Relaxed crystal structures

YRh4In3 (R-3m), relaxed in r2SCAN:
{"group": "R-3m", "cell": {"a": 4.609, "c": 22.478}, "sites": [["Y", "3a", 0, 0, 0], ["Rh", "6c", 0, 0, 0.1278], ["Rh", "6c", 0, 0, 0.3797], ["In", "3b", 0, 0, 0.5], ["In", "6c", 0, 0, 0.2508]]}

MgAu2In2 (P-3m1), relaxed in r2SCAN:
{"group": "P-3m1", "cell": {"a": 4.697, "c": 5.555}, "sites": [["Mg", "1a", 0, 0, 0], ["Au", "2d", "1/3", "2/3", 0.1651], ["In", "2d", "1/3", "2/3", 0.659]]}

SrAu2In2 (Pnma), relaxed in PBEsol:
{"group": "Pnma", "cell": {"a": 8.561, "b": 4.61, "c": 12.254}, "sites": [["Sr", "4c", 0.2114, 0.25, 0.1671], ["Au", "4c", 0.407, 0.25, 0.4838], ["Au", "4c", 0.488, 0.25, 0.8309], ["In", "4c", 0.0957, 0.25, 0.4473], ["In", "4c", 0.1526, 0.25, 0.8599]]}

Tm2Rh3In (P-3m1), relaxed in r2SCAN:
{"group": "P-3m1", "cell": {"a": 4.668, "c": 11.385}, "sites": [["Tm", "1a", 0, 0, 0], ["Tm", "1b", 0, 0, 0.5], ["Tm", "2d", "1/3", "2/3", 0.1768], ["Rh", "2c", 0, 0, 0.2507], ["Rh", "2d", "1/3", "2/3", 0.4201], ["Rh", "2d", "1/3", "2/3", 0.916], ["In", "2d", "1/3", "2/3", 0.6655]]}
